Relaxed structures from a DFT study of O at the Σ13 (431)[-111] symmetric tilt grain boundary in fcc Cu

They can include metastable forms and reference structures, such as a clean host or a free molecule. Learned potentials proposed many of the starting structures, and made any amorphous part.

A periodic cell (203 Cu and 1 O atoms), relaxed in r2SCAN with the first 30 atoms held:
204
Lattice="8.2576 5.2632 0 -2.0644 10.5264 0 0 0 24.3957" pbc="T T T"
Cu -0.011 1.46 0
Cu 4.099 2.841 0
Cu 1.796 4.2 0
Cu 4.048 5.269 0
Cu 2.053 6.723 0
Cu -0.03 8.105 0
Cu 6.164 8.105 0
Cu 3.86 9.463 0
Cu -0.081 10.531 0
Cu 6.112 10.532 0
Cu 4.118 11.986 0
Cu 5.925 14.727 0
Cu 0.014 5.767 1.167
Cu 6.208 5.767 1.167
Cu 2.079 11.029 1.167
Cu 2.089 2.034 1.319
Cu 4.154 7.297 1.319
Cu 6.218 12.56 1.319
Cu -0.046 3.351 1.593
Cu 2.018 8.614 1.593
Cu 4.084 13.877 1.593
Cu -0.046 3.351 22.803
Cu 2.018 8.614 22.803
Cu 4.084 13.877 22.803
Cu 2.089 2.034 23.076
Cu 4.154 7.297 23.076
Cu 6.218 12.56 23.076
Cu 0.014 5.767 23.229
Cu 6.208 5.767 23.229
Cu 2.079 11.029 23.229
Cu 4.133 4.71 2.22
Cu 0.001 9.967 2.214
Cu 6.191 9.96 2.213
Cu 0.05 0.903 2.395
Cu 2.115 6.167 2.397
Cu 4.178 11.432 2.397
Cu 0.01 7.601 2.753
Cu 6.203 7.595 2.771
Cu 2.076 12.87 2.756
Cu 2.03 3.76 3.077
Cu 4.093 9.024 3.076
Cu 6.156 14.284 3.073
Cu 0.013 5.146 3.518
Cu 6.209 5.156 3.526
Cu 2.079 10.42 3.516
Cu 2.083 1.342 3.805
Cu 4.148 6.607 3.819
Cu 6.21 11.862 3.804
Cu -0.004 2.728 4.144
Cu 2.061 7.999 4.137
Cu 4.127 13.266 4.145
Cu 4.118 4.148 4.577
Cu -0.016 9.399 4.565
Cu 6.176 9.393 4.571
Cu 0.01 0.306 4.865
Cu 2.076 5.574 4.87
Cu 4.136 10.844 4.868
Cu 0.006 6.983 5.21
Cu 2.074 12.263 5.219
Cu 6.199 6.981 5.258
Cu 2.051 3.142 5.574
Cu 4.112 8.409 5.575
Cu 6.178 13.659 5.571
Cu -0.009 4.536 5.942
Cu 2.056 9.817 5.936
Cu 6.191 4.557 5.961
Cu 4.136 5.993 6.291
Cu 6.188 11.236 6.262
Cu -0.001 11.251 6.258
Cu -0.004 2.117 6.641
Cu 2.066 7.397 6.622
Cu 4.132 12.668 6.648
Cu 4.12 3.559 6.998
Cu -0.018 8.802 6.983
Cu 6.167 8.787 7.006
Cu 2.057 4.968 7.337
Cu 4.107 10.234 7.339
Cu 6.182 15.48 7.327
Cu 0.004 6.387 7.626
Cu 2.07 11.666 7.638
Cu 6.21 6.367 7.757
Cu 2.053 2.544 8.049
Cu 4.114 7.807 8.061
Cu 6.188 13.038 8.054
Cu -0.044 3.92 8.392
Cu 6.177 3.951 8.444
Cu 2.033 9.199 8.388
Cu 4.138 5.398 8.732
Cu 6.159 10.634 8.692
Cu -0.021 10.653 8.673
Cu 2.076 6.782 9.111
Cu 0.017 1.495 9.156
Cu 4.168 12.046 9.156
Cu 4.119 2.941 9.435
Cu -0.022 8.201 9.444
Cu 6.154 8.149 9.49
Cu 1.988 4.388 9.78
Cu 4.056 9.627 9.803
Cu 6.161 14.846 9.752
Cu -0.033 5.845 9.978
Cu 2.06 11.096 9.991
Cu 6.207 5.743 10.288
Cu 2.12 1.96 10.545
Cu 4.115 7.176 10.586
Cu 6.219 12.486 10.686
Cu -0.045 3.32 10.85
Cu 2.002 8.508 10.871
Cu 4.052 13.785 10.915
Cu 4.031 4.744 11.046
Cu 6.135 10.038 11.034
Cu -0.049 10.068 11.023
Cu 0.435 1.234 12.182
Cu 1.997 3.804 12.197
Cu 0.007 5.341 12.205
O 6.839 5.832 12.197
Cu 2.289 6.334 12.167
Cu 6.173 7.708 12.195
Cu -0.039 7.781 12.187
Cu 4.102 9.061 12.198
Cu 2.105 10.517 12.206
Cu 4.331 11.596 12.16
Cu 2.05 12.953 12.187
Cu 6.077 14.519 12.199
Cu 4.022 4.732 13.349
Cu 6.127 10.031 13.365
Cu -0.056 10.058 13.375
Cu -0.047 3.311 13.544
Cu 1.995 8.491 13.517
Cu 4.048 13.767 13.473
Cu 6.211 12.475 13.691
Cu 2.115 1.952 13.839
Cu 4.104 7.163 13.797
Cu 6.198 5.732 14.098
Cu -0.047 5.836 14.428
Cu 2.047 11.086 14.418
Cu 1.979 4.38 14.616
Cu 4.045 9.615 14.592
Cu 6.151 14.832 14.644
Cu 6.145 8.14 14.902
Cu 4.113 2.932 14.958
Cu -0.03 8.192 14.952
Cu 0.01 1.484 15.232
Cu 4.161 12.036 15.239
Cu 2.068 6.773 15.286
Cu 4.131 5.393 15.659
Cu -0.032 10.643 15.724
Cu 6.149 10.624 15.705
Cu 6.168 3.943 15.948
Cu -0.053 3.909 16.004
Cu 2.023 9.189 16.009
Cu 2.046 2.535 16.342
Cu 4.107 7.798 16.331
Cu 6.18 13.029 16.341
Cu 6.205 6.359 16.633
Cu -0.004 6.38 16.773
Cu 2.062 11.658 16.762
Cu 2.051 4.959 17.059
Cu 4.098 10.225 17.056
Cu 6.173 15.472 17.067
Cu 4.113 3.553 17.396
Cu -0.025 8.795 17.416
Cu 6.159 8.78 17.39
Cu 4.125 12.663 17.745
Cu -0.009 2.108 17.751
Cu 2.062 7.39 17.774
Cu 4.133 5.988 18.102
Cu -0.007 11.244 18.138
Cu 6.181 11.229 18.133
Cu 6.185 4.55 18.434
Cu -0.014 4.528 18.454
Cu 2.05 9.81 18.462
Cu 2.047 3.134 18.821
Cu 4.107 8.404 18.821
Cu 6.172 13.653 18.825
Cu 6.197 6.974 19.135
Cu 0.003 6.978 19.185
Cu 2.069 12.257 19.177
Cu 0.007 0.301 19.53
Cu 2.074 5.568 19.525
Cu 4.132 10.84 19.526
Cu 4.115 4.145 19.818
Cu -0.019 9.394 19.833
Cu 6.173 9.389 19.825
Cu 4.124 13.262 20.25
Cu -0.006 2.722 20.251
Cu 2.059 7.994 20.261
Cu 2.079 1.335 20.591
Cu 4.146 6.602 20.576
Cu 6.207 11.857 20.591
Cu 0.012 5.141 20.878
Cu 6.208 5.152 20.87
Cu 2.076 10.416 20.88
Cu 2.029 3.756 21.318
Cu 4.09 9.023 21.32
Cu 6.154 14.28 21.322
Cu 0.008 7.595 21.641
Cu 6.202 7.592 21.624
Cu 2.074 12.866 21.638
Cu 0.048 0.899 22.003
Cu 2.115 6.162 22
Cu 4.177 11.43 22
Cu 4.131 4.707 22.177
Cu -0.002 9.96 22.184
Cu 6.191 9.959 22.182

A periodic cell (204 Cu and 1 O atoms), relaxed in r2SCAN with the first 30 atoms held:
205
Lattice="8.2576 5.2632 0 -2.0644 10.5264 0 0 0 24.3957" pbc="T T T"
Cu -0.011 1.46 0
Cu 4.099 2.841 0
Cu 1.796 4.2 0
Cu 4.048 5.269 0
Cu 2.053 6.723 0
Cu -0.03 8.105 0
Cu 6.164 8.105 0
Cu 3.86 9.463 0
Cu -0.081 10.531 0
Cu 6.112 10.532 0
Cu 4.118 11.986 0
Cu 5.925 14.727 0
Cu 0.014 5.767 1.167
Cu 6.208 5.767 1.167
Cu 2.079 11.029 1.167
Cu 2.089 2.034 1.319
Cu 4.154 7.297 1.319
Cu 6.218 12.56 1.319
Cu -0.046 3.351 1.593
Cu 2.018 8.614 1.593
Cu 4.084 13.877 1.593
Cu -0.046 3.351 22.803
Cu 2.018 8.614 22.803
Cu 4.084 13.877 22.803
Cu 2.089 2.034 23.076
Cu 4.154 7.297 23.076
Cu 6.218 12.56 23.076
Cu 0.014 5.767 23.229
Cu 6.208 5.767 23.229
Cu 2.079 11.029 23.229
Cu 4.127 4.688 2.207
Cu -0.004 9.953 2.203
Cu 6.19 9.95 2.206
Cu 0.049 0.89 2.386
Cu 2.115 6.148 2.382
Cu 4.18 11.415 2.381
Cu 0.012 7.59 2.744
Cu 2.078 12.853 2.746
Cu 6.207 7.588 2.751
Cu 2.03 3.742 3.072
Cu 4.094 9.006 3.065
Cu 6.157 14.272 3.062
Cu 0.014 5.13 3.506
Cu 6.207 5.131 3.507
Cu 2.078 10.395 3.5
Cu 4.147 6.58 3.793
Cu 0.017 11.845 3.793
Cu 6.212 11.846 3.792
Cu 0.002 2.707 4.132
Cu 2.065 7.97 4.12
Cu 4.13 13.236 4.13
Cu -0.015 9.377 4.546
Cu 4.114 4.109 4.558
Cu 6.18 9.373 4.557
Cu 4.142 10.809 4.843
Cu 0.009 0.281 4.855
Cu 2.077 5.542 4.854
Cu 0.012 6.962 5.192
Cu 6.205 6.955 5.203
Cu 2.075 12.224 5.193
Cu 2.055 3.106 5.566
Cu 4.12 8.364 5.553
Cu 6.183 13.639 5.552
Cu -0.002 4.509 5.921
Cu 6.186 4.508 5.925
Cu 2.062 9.773 5.901
Cu 4.133 5.94 6.25
Cu -0.001 11.212 6.243
Cu 6.199 11.216 6.241
Cu 0.013 2.085 6.623
Cu 2.077 7.347 6.605
Cu 4.142 12.612 6.617
Cu 4.114 3.497 6.98
Cu -0.012 8.772 6.952
Cu 6.186 8.753 6.97
Cu 2.052 4.916 7.325
Cu 4.123 10.167 7.3
Cu 6.167 15.445 7.323
Cu 6.211 6.349 7.623
Cu 0.021 6.358 7.6
Cu 2.07 11.608 7.596
Cu 4.142 7.727 8.032
Cu 6.205 13.015 8.041
Cu 2.063 2.477 8.057
Cu 2.049 9.13 8.335
Cu -0.015 3.867 8.369
Cu 4.101 14.393 8.382
Cu 6.198 10.579 8.635
Cu 4.109 5.322 8.677
Cu -0.051 10.595 8.655
Cu 4.119 11.958 9.05
Cu 2.126 6.73 9.126
Cu 0.034 1.478 9.16
Cu 4.104 2.863 9.445
Cu 0.038 8.159 9.396
Cu 6.174 8.146 9.46
Cu 4.046 9.502 9.741
Cu 2.019 4.298 9.778
Cu 6.123 14.848 9.783
Cu 0.025 5.756 9.921
Cu 1.984 10.981 9.912
Cu 6.175 5.755 9.953
Cu 2.121 1.886 10.673
Cu 4.174 7.134 10.658
Cu 6.478 12.507 10.66
Cu -0.046 3.262 10.881
Cu 2.025 8.479 10.888
Cu 4.086 13.749 10.945
Cu 4.087 4.71 11.03
Cu -0.091 9.975 11.018
Cu 6.12 10.033 11.013
O 4.687 11.827 10.97
Cu 0.225 1.132 12.246
Cu 2.024 3.864 12.199
Cu 0.008 5.34 12.165
Cu 6.208 5.329 12.182
Cu 6.204 7.756 12.222
Cu 4.082 9.08 12.199
Cu 1.978 10.56 12.158
Cu 6.174 14.426 12.248
Cu 2.3 6.37 12.32
Cu 0.045 7.761 12.337
Cu 2.033 13.01 12.335
Cu 4.14 11.528 12.845
Cu 4.084 4.827 13.374
Cu -0.066 10.097 13.389
Cu 6.18 10.061 13.384
Cu -0.037 3.309 13.53
Cu 2.052 8.584 13.562
Cu 4.098 13.897 13.603
Cu 2.082 1.972 13.825
Cu 4.186 7.228 13.822
Cu 6.25 12.516 13.876
Cu 0.014 5.877 14.398
Cu 6.203 5.871 14.412
Cu 2.073 11.137 14.394
Cu 2.012 4.408 14.607
Cu 4.096 9.664 14.626
Cu 6.147 14.94 14.65
Cu 4.107 2.979 14.98
Cu 0.006 8.249 14.983
Cu 6.188 8.23 14.978
Cu 0.036 1.56 15.284
Cu 2.107 6.816 15.274
Cu 4.162 12.092 15.316
Cu 4.12 5.418 15.726
Cu -0.001 10.692 15.733
Cu 6.187 10.688 15.729
Cu -0.015 3.977 16.014
Cu 2.056 9.24 16.03
Cu 6.175 3.982 16.052
Cu 2.063 2.576 16.359
Cu 4.13 7.836 16.356
Cu 6.199 13.107 16.384
Cu 0.019 6.43 16.766
Cu 6.211 6.427 16.775
Cu 2.079 11.69 16.775
Cu 2.058 4.997 17.073
Cu 4.125 10.258 17.092
Cu 6.191 15.531 17.092
Cu 4.118 3.574 17.43
Cu -0.005 8.843 17.43
Cu 6.185 8.841 17.422
Cu 0.013 2.167 17.782
Cu 2.077 7.424 17.78
Cu 4.14 12.687 17.794
Cu 4.136 6.014 18.145
Cu 6.201 11.28 18.146
Cu 0.01 11.282 18.152
Cu 0.003 4.579 18.468
Cu 6.195 4.579 18.484
Cu 2.067 9.839 18.476
Cu 2.057 3.17 18.843
Cu 4.122 8.428 18.843
Cu 6.188 13.698 18.854
Cu 0.015 7.016 19.191
Cu 6.209 7.016 19.192
Cu 2.08 12.277 19.196
Cu 0.018 0.337 19.547
Cu 2.081 5.597 19.54
Cu 4.147 10.858 19.548
Cu 4.12 4.161 19.84
Cu -0.008 9.426 19.842
Cu 6.186 9.425 19.837
Cu 0.003 2.755 20.268
Cu 2.066 8.015 20.268
Cu 4.133 13.279 20.275
Cu 2.087 1.36 20.6
Cu 4.151 6.621 20.596
Cu 6.215 11.886 20.598
Cu 0.022 5.171 20.884
Cu 6.215 5.172 20.888
Cu 2.086 10.432 20.887
Cu 2.032 3.776 21.338
Cu 4.097 9.037 21.338
Cu 6.162 14.304 21.345
Cu 6.205 7.614 21.649
Cu 0.012 7.615 21.652
Cu 2.076 12.878 21.652
Cu 0.052 0.915 22.008
Cu 2.117 6.177 22.006
Cu 4.181 11.437 22.01
Cu 4.136 4.718 22.184
Cu 0.007 9.982 22.184
Cu 6.202 9.98 22.182

A periodic cell (204 Cu and 1 O atoms), relaxed in r2SCAN with the first 30 atoms held:
205
Lattice="8.2576 5.2632 0 -2.0644 10.5264 0 0 0 24.3957" pbc="T T T"
Cu -0.011 1.46 0
Cu 4.099 2.841 0
Cu 1.796 4.2 0
Cu 4.048 5.269 0
Cu 2.053 6.723 0
Cu -0.03 8.105 0
Cu 6.164 8.105 0
Cu 3.86 9.463 0
Cu -0.081 10.531 0
Cu 6.112 10.532 0
Cu 4.118 11.986 0
Cu 5.925 14.727 0
Cu 0.014 5.767 1.167
Cu 6.208 5.767 1.167
Cu 2.079 11.029 1.167
Cu 2.089 2.034 1.319
Cu 4.154 7.297 1.319
Cu 6.218 12.56 1.319
Cu -0.046 3.351 1.593
Cu 2.018 8.614 1.593
Cu 4.084 13.877 1.593
Cu -0.046 3.351 22.803
Cu 2.018 8.614 22.803
Cu 4.084 13.877 22.803
Cu 2.089 2.034 23.076
Cu 4.154 7.297 23.076
Cu 6.218 12.56 23.076
Cu 0.014 5.767 23.229
Cu 6.208 5.767 23.229
Cu 2.079 11.029 23.229
Cu 4.132 4.705 2.208
Cu 0.003 9.967 2.21
Cu 6.197 9.969 2.211
Cu 0.053 0.902 2.385
Cu 2.117 6.168 2.388
Cu 4.181 11.43 2.389
Cu 0.014 7.603 2.749
Cu 6.207 7.604 2.745
Cu 2.078 12.866 2.747
Cu 2.034 3.763 3.063
Cu 4.098 9.026 3.064
Cu 6.161 14.286 3.062
Cu 0.021 5.153 3.507
Cu 6.213 5.152 3.507
Cu 2.085 10.418 3.511
Cu 2.087 1.341 3.795
Cu 4.153 6.607 3.795
Cu 6.217 11.867 3.797
Cu 0.005 2.736 4.121
Cu 2.07 8 4.13
Cu 4.133 13.26 4.128
Cu 4.121 4.141 4.554
Cu -0.006 9.402 4.557
Cu 6.187 9.4 4.558
Cu 0.018 0.309 4.845
Cu 2.083 5.578 4.85
Cu 4.148 10.835 4.856
Cu 0.019 6.99 5.204
Cu 6.21 6.991 5.2
Cu 2.082 12.255 5.204
Cu 2.062 3.143 5.552
Cu 4.126 8.405 5.56
Cu 6.191 13.664 5.553
Cu 6.197 4.547 5.918
Cu 0.006 4.551 5.917
Cu 2.071 9.814 5.929
Cu 4.138 5.989 6.247
Cu 0.01 11.249 6.248
Cu 6.204 11.243 6.251
Cu 0.015 2.131 6.594
Cu 2.083 7.399 6.617
Cu 4.146 12.653 6.613
Cu 4.129 3.545 6.965
Cu 0.002 8.806 6.97
Cu 6.188 8.803 6.975
Cu 2.069 4.967 7.307
Cu 4.128 10.223 7.329
Cu 6.19 15.484 7.303
Cu 0.025 6.392 7.622
Cu 6.208 6.39 7.616
Cu 2.088 11.656 7.624
Cu 2.076 2.542 8.029
Cu 4.138 7.797 8.048
Cu 6.207 13.054 8.03
Cu -0.013 3.941 8.35
Cu 2.06 9.196 8.388
Cu 4.125 14.452 8.365
Cu 4.133 5.379 8.669
Cu -0.001 10.645 8.666
Cu 6.191 10.642 8.676
Cu 0.028 1.528 9.056
Cu 2.113 6.77 9.103
Cu 4.185 12.037 9.116
Cu 4.143 2.933 9.416
Cu 0.009 8.186 9.417
Cu 6.179 8.192 9.437
Cu 2.016 4.373 9.762
Cu 4.089 9.617 9.801
Cu 6.168 14.871 9.764
Cu 0.015 5.832 9.985
Cu 6.205 5.807 9.985
Cu 2.095 11.091 9.983
Cu 2.14 1.981 10.506
Cu 4.174 7.159 10.587
Cu 6.261 12.462 10.579
Cu -0.035 3.339 10.801
Cu 4.112 13.789 10.85
Cu 2.056 8.481 10.876
Cu 4.056 4.748 11.019
Cu 0.049 9.953 11.005
Cu 6.169 10.058 11.029
Cu -0.122 0.989 11.543
Cu 2.055 3.847 12.197
Cu 0.058 5.274 12.215
Cu 6.087 5.269 12.229
Cu 2.326 6.334 12.187
Cu 0.017 7.685 12.197
Cu 6.216 7.716 12.164
Cu 4.169 9.04 12.195
Cu 2.282 10.506 12.204
O -0.381 11.524 12.226
Cu 4.445 11.63 12.18
Cu 2.153 12.974 12.186
Cu 6.139 14.315 12.21
Cu 4.05 4.727 13.392
Cu 0.028 9.944 13.402
Cu 6.17 10.019 13.372
Cu -0.054 3.224 13.521
Cu 2.058 8.471 13.516
Cu 4.106 13.768 13.555
Cu 4.195 7.138 13.78
Cu 6.254 12.436 13.805
Cu 2.12 1.958 13.9
Cu -0.002 5.802 14.433
Cu 6.208 5.779 14.448
Cu 2.084 11.07 14.426
Cu 1.988 4.34 14.62
Cu 4.081 9.595 14.594
Cu 6.155 14.843 14.644
Cu 4.133 2.91 14.988
Cu 0.002 8.164 14.972
Cu 6.181 8.16 14.95
Cu 0.02 1.495 15.33
Cu 2.111 6.746 15.271
Cu 4.176 12.014 15.284
Cu 4.115 5.357 15.732
Cu -0.016 10.625 15.732
Cu 6.176 10.618 15.722
Cu -0.028 3.901 16.02
Cu 2.051 9.172 16.009
Cu 4.116 14.428 16.041
Cu 4.131 7.778 16.34
Cu 2.066 2.518 16.364
Cu 6.2 13.027 16.369
Cu 0.019 6.37 16.774
Cu 6.204 6.374 16.787
Cu 2.08 11.635 16.778
Cu 2.052 4.944 17.081
Cu 4.118 10.202 17.07
Cu 6.184 15.467 17.092
Cu 4.12 3.528 17.435
Cu -0.006 8.786 17.426
Cu 6.18 8.787 17.42
Cu 0.011 2.117 17.803
Cu 2.078 7.38 17.772
Cu 4.14 12.634 17.785
Cu 4.133 5.971 18.147
Cu 6.197 11.225 18.148
Cu 0.006 11.233 18.151
Cu -0.003 4.532 18.471
Cu 6.192 4.531 18.482
Cu 2.064 9.795 18.468
Cu 2.057 3.127 18.844
Cu 4.12 8.388 18.834
Cu 6.186 13.649 18.841
Cu 0.014 6.975 19.189
Cu 6.207 6.977 19.197
Cu 2.077 12.24 19.195
Cu 0.015 0.297 19.549
Cu 2.079 5.565 19.54
Cu 4.143 10.822 19.541
Cu 4.117 4.13 19.845
Cu -0.01 9.39 19.841
Cu 6.181 9.388 19.841
Cu 0.003 2.725 20.276
Cu 2.067 7.986 20.264
Cu 4.13 13.246 20.27
Cu 2.086 1.329 20.604
Cu 4.15 6.593 20.601
Cu 6.214 11.855 20.6
Cu 0.018 5.144 20.886
Cu 6.21 5.143 20.891
Cu 2.082 10.406 20.887
Cu 2.032 3.756 21.33
Cu 4.095 9.016 21.329
Cu 6.159 14.279 21.331
Cu 0.013 7.593 21.643
Cu 6.206 7.596 21.649
Cu 2.077 12.86 21.648
Cu 0.052 0.894 22.012
Cu 2.116 6.16 22.009
Cu 4.18 11.419 22.011
Cu 4.129 4.697 22.191
Cu 0.001 9.956 22.189
Cu 6.194 9.96 22.188

A periodic cell (204 Cu and 1 O atoms), relaxed in r2SCAN with the first 30 atoms held:
205
Lattice="8.2576 5.2632 0 -2.0644 10.5264 0 0 0 24.3957" pbc="T T T"
Cu -0.011 1.46 0
Cu 4.099 2.841 0
Cu 1.796 4.2 0
Cu 4.048 5.269 0
Cu 2.053 6.723 0
Cu -0.03 8.105 0
Cu 6.164 8.105 0
Cu 3.86 9.463 0
Cu -0.081 10.531 0
Cu 6.112 10.532 0
Cu 4.118 11.986 0
Cu 5.925 14.727 0
Cu 0.014 5.767 1.167
Cu 6.208 5.767 1.167
Cu 2.079 11.029 1.167
Cu 2.089 2.034 1.319
Cu 4.154 7.297 1.319
Cu 6.218 12.56 1.319
Cu -0.046 3.351 1.593
Cu 2.018 8.614 1.593
Cu 4.084 13.877 1.593
Cu -0.046 3.351 22.803
Cu 2.018 8.614 22.803
Cu 4.084 13.877 22.803
Cu 2.089 2.034 23.076
Cu 4.154 7.297 23.076
Cu 6.218 12.56 23.076
Cu 0.014 5.767 23.229
Cu 6.208 5.767 23.229
Cu 2.079 11.029 23.229
Cu 4.12 4.688 2.204
Cu -0.009 9.95 2.205
Cu 6.187 9.954 2.209
Cu 0.045 0.891 2.387
Cu 2.112 6.152 2.384
Cu 4.175 11.418 2.388
Cu 0.005 7.589 2.749
Cu 2.071 12.853 2.747
Cu 6.199 7.591 2.751
Cu 2.022 3.744 3.071
Cu 4.087 9.01 3.071
Cu 6.149 14.272 3.071
Cu 0.005 5.132 3.509
Cu 6.196 5.134 3.506
Cu 2.069 10.394 3.504
Cu 2.071 1.319 3.793
Cu 4.139 6.584 3.796
Cu 6.201 11.847 3.8
Cu -0.013 2.713 4.133
Cu 2.053 7.971 4.125
Cu 4.118 13.24 4.131
Cu 4.101 4.115 4.552
Cu -0.031 9.376 4.553
Cu 6.165 9.38 4.563
Cu -0.007 0.284 4.854
Cu 2.06 5.544 4.854
Cu 4.126 10.812 4.858
Cu -0.005 6.962 5.203
Cu 6.19 6.965 5.206
Cu 2.058 12.227 5.193
Cu 2.036 3.109 5.563
Cu 4.103 8.374 5.561
Cu 6.165 13.636 5.566
Cu -0.023 4.516 5.929
Cu 6.171 4.518 5.924
Cu 2.038 9.773 5.912
Cu 4.112 5.948 6.249
Cu -0.026 11.211 6.243
Cu 6.178 11.217 6.261
Cu -0.012 2.095 6.62
Cu 2.054 7.348 6.605
Cu 4.121 12.622 6.619
Cu 4.095 3.511 6.961
Cu -0.044 8.766 6.971
Cu 6.159 8.772 6.984
Cu 2.026 4.921 7.325
Cu 4.088 10.181 7.324
Cu 6.148 15.448 7.326
Cu -0.008 6.361 7.619
Cu 6.182 6.356 7.619
Cu 2.044 11.621 7.588
Cu 2.029 2.487 8.048
Cu 4.109 7.733 8.038
Cu 6.172 13.018 8.073
Cu 2.014 9.117 8.349
Cu -0.049 3.887 8.384
Cu 4.08 14.407 8.377
Cu 4.079 5.337 8.68
Cu -0.073 10.594 8.665
Cu 6.143 10.599 8.689
Cu -0.006 1.474 9.122
Cu 2.076 6.73 9.123
Cu 4.141 11.989 9.087
Cu 4.05 2.915 9.381
Cu -0.027 8.156 9.448
Cu 6.161 8.139 9.458
Cu 1.974 4.32 9.8
Cu 4.064 9.51 9.756
Cu 6.113 14.847 9.803
Cu 1.964 10.966 9.877
Cu -0.036 5.783 9.952
Cu 6.15 5.762 9.956
Cu 2.05 1.888 10.604
Cu 4.156 7.125 10.643
Cu 6.263 12.421 10.66
Cu -0.054 3.205 10.895
Cu 2.026 8.451 10.889
Cu 4.115 13.79 10.881
Cu 4.068 4.718 11.037
Cu -0.061 9.999 11.034
Cu 6.142 9.996 11.037
O 3.182 11.997 11.125
Cu 2.04 3.812 12.208
Cu 0.062 5.279 12.169
Cu 6.255 5.294 12.181
Cu 0.033 7.706 12.25
Cu 4.139 9.045 12.193
Cu 2.108 10.524 12.169
Cu 6.199 14.355 12.224
Cu 0.268 1.085 12.323
Cu 2.315 6.337 12.345
Cu 6.23 7.704 12.256
Cu 2.039 13.039 12.436
Cu 4.443 11.532 12.626
Cu 4.125 4.824 13.383
Cu 6.232 10.041 13.387
Cu 0.011 10.058 13.376
Cu 2.061 8.55 13.539
Cu -0.012 3.276 13.552
Cu 4.157 13.867 13.604
Cu 4.202 7.216 13.839
Cu 2.111 1.946 13.865
Cu 6.309 12.494 13.864
Cu 0.065 5.858 14.394
Cu 6.236 5.861 14.408
Cu 2.1 11.121 14.404
Cu 2.049 4.389 14.612
Cu 4.117 9.664 14.592
Cu 6.197 14.935 14.626
Cu 4.146 2.97 14.989
Cu 0.033 8.225 14.986
Cu 6.208 8.218 14.986
Cu 0.06 1.542 15.302
Cu 2.139 6.802 15.275
Cu 4.2 12.07 15.282
Cu 4.151 5.412 15.737
Cu 0.022 10.671 15.734
Cu 6.221 10.673 15.728
Cu 0.012 3.963 16.015
Cu 6.21 3.969 16.042
Cu 2.085 9.224 16.017
Cu 2.087 2.564 16.371
Cu 4.155 7.833 16.358
Cu 6.223 13.095 16.372
Cu 0.041 6.416 16.764
Cu 6.233 6.417 16.778
Cu 2.107 11.681 16.77
Cu 2.082 4.986 17.074
Cu 4.149 10.253 17.072
Cu 6.213 15.516 17.09
Cu 4.142 3.567 17.432
Cu 0.019 8.831 17.43
Cu 6.208 8.832 17.426
Cu 0.03 2.157 17.788
Cu 2.096 7.414 17.776
Cu 4.161 12.678 17.784
Cu 4.154 6.01 18.149
Cu 6.22 11.272 18.144
Cu 0.028 11.273 18.151
Cu 0.022 4.57 18.469
Cu 6.213 4.569 18.48
Cu 2.088 9.833 18.469
Cu 2.074 3.163 18.848
Cu 4.138 8.424 18.839
Cu 6.204 13.688 18.848
Cu 0.029 7.007 19.189
Cu 6.222 7.009 19.196
Cu 2.096 12.271 19.193
Cu 0.032 0.33 19.546
Cu 2.096 5.592 19.541
Cu 4.161 10.853 19.541
Cu 4.133 4.156 19.841
Cu 0.006 9.42 19.839
Cu 6.2 9.42 19.837
Cu 0.014 2.75 20.272
Cu 2.078 8.011 20.265
Cu 4.143 13.273 20.271
Cu 2.097 1.356 20.6
Cu 4.16 6.619 20.599
Cu 6.224 11.88 20.598
Cu 0.031 5.167 20.883
Cu 6.224 5.166 20.887
Cu 2.095 10.428 20.885
Cu 2.039 3.774 21.34
Cu 4.105 9.034 21.334
Cu 6.168 14.299 21.34
Cu 0.017 7.612 21.648
Cu 6.211 7.612 21.651
Cu 2.083 12.876 21.651
Cu 0.056 0.911 22.009
Cu 2.12 6.175 22.007
Cu 4.185 11.435 22.009
Cu 4.14 4.717 22.184
Cu 0.011 9.979 22.183
Cu 6.205 9.979 22.182
